Relaxed structures: Fm-3m LiCl(100) on Fd-3m MgAl2O4(100)

5 cells of LiCl(100) on 2 of MgAl2O4(100), with [031] along [001]; the film is strained by +0.3% and +0.3% in the plane and +0.0% along its normal. The learned potential PET-MAD placed the film on the substrate, for up to three pairs of terminations. DFT then relaxed up to 6 Å on each side of the interface, with the rest of the substrate held and the rest of the film rigid, and the same atoms of each slab alone.

The interface (36 Al, 40 Cl, 40 Li, 18 Mg and 72 O atoms), relaxed in r2SCAN+rVV10:
206
Lattice="5.7005 5.7005 0 -5.7005 5.7005 0 0 0 51.84" pbc="T T F"
O 1.285 3.203 6.514
O 1.285 8.903 6.514
Al -0.041 3.941 7.148
O -1.613 4.568 7.063
O 4.088 4.568 7.063
Al -0.041 9.642 7.148
Mg -2.949 3.095 7.685
Mg 2.751 3.095 7.685
O -0.086 1.124 8.759
Al -1.517 5.614 8.797
Al 4.183 5.614 8.797
O -0.086 6.825 8.759
O 0.094 4.374 8.889
O -2.915 6.973 8.864
O 2.785 6.973 8.864
O 0.094 10.075 8.889
O -2.986 4.439 9.134
O 2.715 4.439 9.134
Al -4.354 5.754 9.123
Al 1.347 5.754 9.123
Mg 0.008 2.702 9.928
Mg 0.008 8.403 9.928
O -1.615 5.713 10.807
O 4.086 5.713 10.807
O -4.141 5.779 10.926
O 1.56 5.779 10.926
Al -2.866 4.282 10.972
Al 2.835 4.283 10.972
Al -2.831 7.149 10.951
Al 2.87 7.149 10.951
O -1.575 2.849 11.052
O 1.573 2.844 11.074
O -1.575 8.55 11.052
O 1.573 8.545 11.074
Mg -0.061 5.698 11.974
Mg 5.639 5.698 11.974
O -2.85 4.122 12.865
O 2.85 4.122 12.865
O -2.85 7.279 12.865
O 2.85 7.279 12.865
Al -1.425 2.85 12.973
Al 1.425 2.85 12.973
Al -1.425 8.551 12.973
Al 1.425 8.551 12.973
O 0 1.578 13.082
O 0 4.122 13.082
O 0 7.279 13.082
O 0 9.823 13.082
Mg -2.85 5.7 13.981
Mg 2.85 5.7 13.981
O -1.272 2.85 14.88
O 1.272 2.85 14.88
O -1.272 8.551 14.88
O 1.272 8.551 14.88
Al 0 1.425 14.989
Al 0 4.275 14.989
Al 0 7.126 14.989
Al 0 9.976 14.989
O -4.429 5.7 15.097
O -1.272 5.701 15.097
O 1.272 5.7 15.097
O 4.429 5.7 15.097
Mg -2.85 2.85 15.997
Mg 2.85 2.85 15.997
O 0 1.272 16.896
O 0 4.429 16.896
O 0 6.972 16.896
O 0 10.129 16.896
Al -4.275 5.7 17.004
Al -1.425 5.7 17.004
Al 1.425 5.7 17.004
Al 4.275 5.7 17.004
O -2.85 4.429 17.113
O 2.85 4.429 17.113
O -2.85 6.972 17.113
O 2.85 6.972 17.113
Mg 0 2.85 18.012
Mg 0 8.551 18.012
O -4.122 5.7 18.911
O -1.578 5.7 18.911
O 1.578 5.701 18.911
O 4.122 5.7 18.911
Al -2.85 4.275 19.02
Al 2.85 4.275 19.02
Al -2.85 7.126 19.02
Al 2.85 7.126 19.02
O -1.578 2.85 19.128
O 1.578 2.85 19.128
O -1.578 8.551 19.128
O 1.578 8.551 19.128
Mg 0 11.324 19.995
Mg -0.002 5.718 20.081
O -2.838 4.127 20.941
O 2.833 4.117 20.929
O -2.825 7.257 20.923
O -0.023 1.569 20.981
Al 1.431 2.835 20.977
Al -1.437 2.858 21.002
O 2.834 7.291 20.956
Al -1.431 8.555 21.08
Al 1.4 8.584 21.096
O 0.014 4.091 21.17
O -0.005 7.3 21.231
O -0.032 9.814 21.179
Mg -2.67 5.686 22.094
Mg 2.881 5.673 22.055
Al 0.016 1.316 22.759
O 1.262 2.703 22.804
O -1.261 2.709 22.994
O 1.24 8.669 23.016
O -1.017 5.583 23.137
O -4.361 5.742 23.131
O 4.511 5.751 23.08
O -1.373 8.598 23.06
Al -0.022 4.078 23.156
Al -0.041 7.167 23.192
Al -0.067 10.007 23.201
O 1.595 6.139 23.45
Mg 2.772 7.833 23.922
Mg 2.631 2.873 24.148
O 0.889 4.049 24.84
Al -4.068 5.6 24.901
O -0.074 7.165 25.06
O 0.194 10.334 25.104
Al 0.959 5.757 25.201
O -3.381 7.092 25.362
Cl -2.593 4.044 25.6
Li 0.161 8.71 26.004
Cl 2.785 6.576 26.194
Li -1.651 6.825 26.152
Li 1.438 2.813 26.418
Li 4.761 5.343 26.434
Cl -1.907 9.043 27.186
Cl -0.141 5.363 27.436
Cl 0 1.529 27.527
Li -1.348 3.389 27.721
Cl -1.988 3.081 29.928
Li 0.45 1.793 30.041
Cl -3.009 6.421 29.981
Cl 0.427 7.659 30.042
Li -1.921 8.744 30.035
Cl 1.519 4.137 30.117
Cl 4.903 5.293 30.131
Li -0.656 5.453 30.098
Li 2.61 6.371 30.2
Li 1.454 9.932 30.248
Cl 0.38 1.897 32.61
Li -1.9 3.037 32.61
Li 1.52 4.178 32.61
Cl -0.76 5.318 32.61
Li 4.941 5.318 32.61
Li -3.04 6.458 32.61
Cl 2.66 6.458 32.61
Li 0.38 7.598 32.61
Cl -1.9 8.738 32.61
Cl 1.52 9.878 32.61
Li 0.38 1.897 35.151
Cl -1.9 3.037 35.151
Cl 1.52 4.178 35.151
Li -0.76 5.318 35.151
Cl 4.941 5.318 35.151
Cl -3.04 6.458 35.151
Li 2.66 6.458 35.151
Cl 0.38 7.598 35.151
Li -1.9 8.738 35.151
Li 1.52 9.878 35.151
Cl 0.38 1.897 37.693
Li -1.9 3.037 37.693
Li 1.52 4.178 37.693
Cl -0.76 5.318 37.693
Li 4.941 5.318 37.693
Li -3.04 6.458 37.693
Cl 2.66 6.458 37.693
Li 0.38 7.598 37.693
Cl -1.9 8.738 37.693
Cl 1.52 9.878 37.693
Li 0.38 1.897 40.234
Cl -1.9 3.037 40.234
Cl 1.52 4.178 40.234
Li -0.76 5.318 40.234
Cl 4.941 5.318 40.234
Cl -3.04 6.458 40.234
Li 2.66 6.458 40.234
Cl 0.38 7.598 40.234
Li -1.9 8.738 40.234
Li 1.52 9.878 40.234
Cl 0.379 1.897 42.747
Cl -0.761 5.317 42.747
Cl 2.659 6.457 42.747
Cl -1.901 8.737 42.747
Cl 1.519 9.877 42.747
Li -1.892 3.047 42.814
Li 1.528 4.187 42.814
Li 4.949 5.327 42.814
Li -3.032 6.467 42.814
Li 0.388 7.607 42.814
Li 0.386 1.9 45.174
Li -4.174 4.181 45.174
Li -0.754 5.321 45.174
Li 2.666 6.461 45.174
Li -1.894 8.741 45.174
Cl -1.9 3.04 45.349
Cl 1.521 4.18 45.349
Cl 4.941 5.32 45.349
Cl -3.04 6.46 45.349
Cl 0.381 7.6 45.349

The strained slab of Fm-3m LiCl(100) alone (40 Cl and 40 Li atoms), relaxed in r2SCAN+rVV10:
80
Lattice="5.7005 5.7005 0 -5.7005 5.7005 0 0 0 32" pbc="T T F"
Cl 0.346 1.893 7.075
Cl -0.792 5.314 7.071
Cl 2.632 6.454 7.074
Cl -1.937 8.734 7.072
Cl 1.48 9.874 7.071
Li -1.937 3.046 7.254
Li 1.498 4.176 7.256
Li 4.897 5.331 7.259
Li -3.094 6.462 7.259
Li 0.343 7.591 7.258
Li 0.357 1.899 9.603
Li -0.794 5.311 9.598
Li 2.634 6.46 9.596
Li -1.929 8.739 9.597
Li 1.486 9.876 9.596
Cl -1.938 3.037 9.673
Cl 1.487 4.174 9.672
Cl 4.911 5.316 9.674
Cl -3.08 6.456 9.674
Cl 0.344 7.599 9.672
Cl 0.342 1.899 12.19
Li -1.938 3.039 12.19
Li 1.482 4.179 12.19
Cl -0.798 5.319 12.19
Li 4.903 5.319 12.19
Li -3.078 6.46 12.19
Cl 2.623 6.46 12.19
Li 0.342 7.6 12.19
Cl -1.938 8.74 12.19
Cl 1.482 9.88 12.19
Li 0.342 1.899 14.732
Cl -1.938 3.039 14.732
Cl 1.482 4.179 14.732
Li -0.798 5.319 14.732
Cl 4.903 5.319 14.732
Cl -3.078 6.46 14.732
Li 2.623 6.46 14.732
Cl 0.342 7.6 14.732
Li -1.938 8.74 14.732
Li 1.482 9.88 14.732
Cl 0.342 1.899 17.273
Li -1.938 3.039 17.273
Li 1.482 4.179 17.273
Cl -0.798 5.319 17.273
Li 4.903 5.319 17.273
Li -3.078 6.46 17.273
Cl 2.623 6.46 17.273
Li 0.342 7.6 17.273
Cl -1.938 8.74 17.273
Cl 1.482 9.88 17.273
Li 0.342 1.899 19.814
Cl -1.938 3.039 19.814
Cl 1.482 4.179 19.814
Li -0.798 5.319 19.814
Cl 4.903 5.319 19.814
Cl -3.078 6.46 19.814
Li 2.623 6.46 19.814
Cl 0.342 7.6 19.814
Li -1.938 8.74 19.814
Li 1.482 9.88 19.814
Cl 0.341 1.898 22.328
Cl -0.799 5.319 22.328
Cl 2.622 6.459 22.328
Cl -1.939 8.739 22.328
Cl 1.482 9.879 22.328
Li -1.93 3.049 22.394
Li 1.491 4.189 22.394
Li 4.911 5.329 22.394
Li -3.07 6.469 22.394
Li 0.35 7.609 22.394
Li 0.348 1.902 24.755
Li -0.792 5.322 24.755
Li 2.628 6.463 24.755
Li -1.932 8.743 24.755
Li 1.488 9.883 24.755
Cl -1.937 3.042 24.929
Cl 1.483 4.182 24.929
Cl 4.903 5.322 24.929
Cl -3.078 6.462 24.929
Cl 0.343 7.602 24.929
